Relaxed structures: F-43m ZnS(100) on Fd-3m MgSc2S4(100)

4 cells of ZnS(100) on 1 of MgSc2S4(100), with [01-1] along [011]; the film is strained by −1.0% and −1.0% in the plane and +1.2% along its normal. The learned potential PET-MAD placed the film on the substrate, for up to three pairs of terminations. DFT then relaxed up to 6 Å on each side of the interface, with the rest of the substrate held and the rest of the film rigid, and the same atoms of each slab alone.

The interface (7 Mg, 56 S, 14 Sc and 28 Zn atoms), relaxed in r2SCAN+rVV10:
105
Lattice="7.5195 0 0 0 7.5195 0 0 0 51.2" pbc="T T F"
S 5.632 0.377 6.513
S 1.776 1.713 7.248
Sc 3.732 0.363 7.803
Mg 7.416 0.268 8.025
S 3.67 5.584 9.187
Sc 1.825 3.394 9.282
S 0.039 5.493 9.433
S 3.916 1.965 9.76
S 7.278 2.042 9.755
Sc 5.59 3.922 9.751
Mg 3.811 7.317 11.004
S 1.825 3.767 11.975
Sc 0.116 5.681 12.121
Sc 0.025 1.949 12.23
S 5.797 3.899 12.206
S 1.787 0.047 12.278
S 5.83 7.513 12.293
Mg 3.76 3.76 13.516
Sc 1.88 0 14.845
Sc 5.64 0 14.845
S 0 1.769 14.766
S 0 5.751 14.766
S 3.76 1.769 14.923
S 3.76 5.751 14.923
Mg 0 3.76 16.174
S 1.991 0 17.425
S 5.529 0 17.425
Sc 3.76 1.88 17.503
Sc 3.76 5.64 17.503
S 1.991 3.76 17.582
S 5.529 3.76 17.582
Mg 0 0 18.833
S 3.758 2 20.074
Sc 5.628 3.76 20.142
S 3.758 5.52 20.073
S 7.505 2 20.233
Sc 1.867 3.76 20.159
S 7.505 5.52 20.233
Mg 3.936 0 21.461
S 1.774 0.001 22.692
S 1.721 3.761 22.704
S 5.747 3.761 22.75
Sc 7.452 1.86 22.798
Sc 7.453 5.662 22.798
S 5.799 0.001 22.969
Mg 3.707 3.76 24.06
Sc 2.021 0.001 25.09
S 0.243 1.846 25.466
S 3.803 1.819 25.541
S 0.243 5.676 25.466
S 3.802 5.702 25.54
Zn 5.812 1.806 26.731
Zn 5.811 5.714 26.731
Zn 2.006 2.11 26.976
Zn 2.006 5.412 26.977
S 5.779 3.761 28.1
S 1.993 0.001 28.154
S 5.77 0.001 28.189
S 1.994 3.761 28.46
Zn 0.119 0 29.534
Zn 3.884 0.001 29.521
Zn 4.017 3.76 29.598
Zn 7.51 3.76 29.621
S 0.113 1.861 30.933
S 3.892 1.864 30.924
S 0.113 5.659 30.933
S 3.892 5.657 30.923
Zn 2.002 1.88 32.286
Zn 5.762 1.88 32.286
Zn 2.002 5.64 32.286
Zn 5.762 5.64 32.286
S 2.002 0 33.646
S 5.762 0 33.646
S 2.002 3.76 33.646
S 5.762 3.76 33.646
Zn 0.122 0 35.005
Zn 3.882 0 35.005
Zn 0.122 3.76 35.005
Zn 3.882 3.76 35.005
S 0.122 1.88 36.364
S 3.882 1.88 36.364
S 0.122 5.64 36.364
S 3.882 5.64 36.364
Zn 2.002 1.88 37.724
Zn 5.762 1.88 37.724
Zn 2.002 5.64 37.724
Zn 5.762 5.64 37.724
S 2 0.001 39.094
S 5.759 0.001 39.067
S 2 3.761 39.067
S 5.76 3.76 39.094
Zn 0.095 0.003 40.437
Zn 3.904 0.003 40.439
Zn 0.144 3.763 40.439
Zn 3.855 3.763 40.437
S 0.12 1.883 41.808
S 3.876 1.884 41.806
S 0.117 5.643 41.806
S 3.879 5.643 41.808
Zn 2 1.441 43.092
Zn 5.758 2.322 43.091
Zn 5.76 5.2 43.092
Zn 1.998 6.082 43.091
S 1.998 0 44.707
S 5.757 3.76 44.707

The strained slab of F-43m ZnS(100) alone (28 S and 28 Zn atoms), relaxed in r2SCAN+rVV10:
56
Lattice="7.5195 0 0 0 7.5195 0 0 0 33.6" pbc="T T F"
S 0.119 1.879 7.076
S 3.878 5.639 7.076
Zn 1.547 1.882 8.707
Zn 6.208 1.883 8.706
Zn 2.449 5.642 8.705
Zn 5.306 5.643 8.707
S 1.999 0.002 9.996
S 5.758 0.003 9.997
S 1.998 3.762 9.997
S 5.759 3.762 9.996
Zn 3.878 0.025 11.367
Zn 3.879 3.737 11.367
Zn 0.119 3.785 11.367
Zn 0.119 7.497 11.367
S 0.119 1.881 12.714
S 3.879 1.881 12.735
S 0.119 5.641 12.735
S 3.879 5.641 12.714
Zn 1.999 1.88 14.082
Zn 5.759 1.88 14.082
Zn 1.999 5.64 14.082
Zn 5.759 5.64 14.082
S 1.999 0.001 15.441
S 5.759 0.001 15.441
S 1.999 3.76 15.441
S 5.759 3.76 15.441
Zn 0.12 0.001 16.801
Zn 3.879 0.001 16.801
Zn 0.12 3.76 16.801
Zn 3.879 3.76 16.801
S 0.12 1.88 18.16
S 3.879 1.88 18.16
S 0.12 5.64 18.16
S 3.879 5.64 18.16
Zn 1.999 1.88 19.519
Zn 5.759 1.88 19.519
Zn 1.999 5.64 19.519
Zn 5.759 5.64 19.519
S 1.997 0.001 20.89
S 5.756 0.001 20.862
S 1.997 3.761 20.862
S 5.757 3.76 20.89
Zn 0.093 0.004 22.233
Zn 3.901 0.003 22.235
Zn 0.141 3.763 22.235
Zn 3.852 3.763 22.233
S 0.117 1.883 23.604
S 3.874 1.884 23.602
S 0.114 5.643 23.602
S 3.877 5.643 23.604
Zn 1.997 1.441 24.888
Zn 5.755 2.322 24.887
Zn 5.757 5.2 24.888
Zn 1.996 6.082 24.887
S 1.995 0 26.503
S 5.755 3.76 26.503

The interface (7 Mg, 56 S, 14 Sc and 28 Zn atoms), relaxed in r2SCAN+rVV10:
105
Lattice="7.5195 0 0 0 7.5195 0 0 0 51.2" pbc="T T F"
S 5.632 0.377 6.775
S 1.776 1.713 7.51
Sc 3.732 0.363 8.065
Mg 7.416 0.268 8.287
S 3.67 5.584 9.449
Sc 1.825 3.394 9.544
S 0.039 5.493 9.695
S 3.916 1.965 10.022
S 7.278 2.042 10.017
Sc 5.59 3.922 10.013
Mg 3.811 7.317 11.266
S 1.825 3.767 12.237
Sc 0.116 5.681 12.383
S 1.787 0.047 12.54
Sc 0.025 1.949 12.492
S 5.797 3.899 12.468
S 5.83 7.513 12.555
Mg 3.76 3.76 13.778
S 0 1.769 15.028
S 0 5.751 15.028
Sc 1.88 0 15.107
Sc 5.64 0 15.107
S 3.76 1.769 15.185
S 3.76 5.751 15.185
Mg 0 3.76 16.436
S 1.991 0 17.687
S 5.529 0 17.687
Sc 3.76 1.88 17.765
S 1.991 3.76 17.844
S 5.529 3.76 17.844
Sc 3.76 5.64 17.765
Mg 0 0 19.095
S 3.773 5.498 20.312
S 3.741 1.97 20.398
Sc 1.834 3.782 20.389
Sc 5.628 3.722 20.453
S 7.439 5.535 20.477
S 0.013 1.973 20.568
Mg 3.902 7.411 21.755
S 1.804 3.958 22.856
Sc 0.148 1.996 23.136
S 5.737 3.779 23.073
Sc 7.414 5.813 23.053
S 1.849 7.481 23.149
S 5.683 0.308 23.414
Mg 3.679 2.554 23.75
S 1.773 2.109 25.381
S 0.107 5.599 25.495
Sc 1.902 7.281 25.937
Zn 6.157 6.82 26.767
Zn 1.859 3.506 27.186
S 4.055 7.315 27.524
S 4.02 3.696 27.681
S 0.428 0.02 28.031
S 7.398 3.7 28.084
Zn 4.043 1.82 29.036
Zn 4.001 5.478 29.138
Zn 0.262 5.553 29.339
Zn 0.226 1.901 29.408
S 2.214 1.797 30.564
S 5.79 1.771 30.599
S 2.181 5.573 30.596
S 5.828 5.598 30.594
Zn 2.137 3.675 31.938
Zn 5.861 3.69 31.927
Zn 2.132 7.457 31.945
Zn 5.86 7.44 31.969
S 0.237 3.685 33.306
S 3.997 3.685 33.306
S 0.237 7.445 33.306
S 3.997 7.445 33.306
Zn 0.237 1.805 34.665
Zn 3.997 1.805 34.665
Zn 0.237 5.565 34.665
Zn 3.997 5.565 34.665
S 2.117 1.805 36.025
S 5.877 1.805 36.025
S 2.117 5.565 36.025
S 5.877 5.565 36.025
Zn 2.117 3.685 37.384
Zn 5.877 3.685 37.384
Zn 2.117 7.445 37.384
Zn 5.877 7.445 37.384
S 0.237 3.685 38.743
S 3.997 3.685 38.743
S 0.237 7.445 38.743
S 3.997 7.445 38.743
Zn 0.238 1.806 40.101
Zn 3.998 1.805 40.081
Zn 0.239 5.565 40.081
Zn 3.998 5.566 40.101
S 2.134 1.803 41.456
S 5.863 1.803 41.456
S 2.104 5.562 41.456
S 5.893 5.563 41.456
Zn 2.121 3.683 42.825
Zn 5.879 3.683 42.825
Zn 2.119 7.443 42.825
Zn 5.881 7.442 42.825
S 0.24 0.146 44.234
S 0.24 3.458 44.229
S 4 3.906 44.234
S 3.999 7.218 44.229
Zn 3.998 1.802 44.442
Zn 0.238 5.562 44.442

The strained slab of F-43m ZnS(100) alone (28 S and 28 Zn atoms), relaxed in r2SCAN+rVV10:
56
Lattice="7.5195 0 0 0 7.5195 0 0 0 30.24" pbc="T T F"
Zn 2.131 3.69 6.679
Zn 5.891 7.45 6.68
S 0.023 3.69 6.906
S 4.24 3.69 6.905
S 0.48 7.45 6.906
S 3.783 7.45 6.906
Zn 0.252 1.81 8.31
Zn 4.012 1.81 8.31
Zn 0.252 5.57 8.31
Zn 4.012 5.57 8.31
S 2.132 1.822 9.687
S 5.892 1.797 9.687
S 2.132 5.557 9.687
S 5.892 5.582 9.687
Zn 5.894 3.689 11.036
Zn 2.134 7.449 11.036
Zn 2.134 3.689 11.053
Zn 5.893 7.449 11.053
S 0.254 3.688 12.403
S 4.014 3.688 12.403
S 0.254 7.448 12.403
S 4.014 7.448 12.403
Zn 0.254 1.808 13.762
Zn 4.014 1.808 13.762
Zn 0.254 5.568 13.762
Zn 4.014 5.568 13.762
S 2.134 1.808 15.122
S 5.893 1.808 15.122
S 2.134 5.568 15.122
S 5.893 5.568 15.122
Zn 2.134 3.688 16.481
Zn 5.893 3.688 16.481
Zn 2.134 7.448 16.481
Zn 5.893 7.448 16.481
S 0.254 3.688 17.84
S 4.014 3.688 17.84
S 0.254 7.448 17.84
S 4.014 7.448 17.84
Zn 0.254 1.809 19.198
Zn 4.015 1.808 19.178
Zn 0.255 5.568 19.178
Zn 4.014 5.568 19.198
S 2.15 1.806 20.553
S 5.88 1.805 20.553
S 2.12 5.565 20.553
S 5.91 5.566 20.553
Zn 2.137 3.685 21.922
Zn 5.896 3.686 21.921
Zn 2.136 7.446 21.921
Zn 5.897 7.445 21.922
S 0.257 0.149 23.33
S 0.256 3.461 23.326
S 4.017 3.909 23.33
S 4.016 7.221 23.326
Zn 4.014 1.805 23.539
Zn 0.254 5.564 23.539
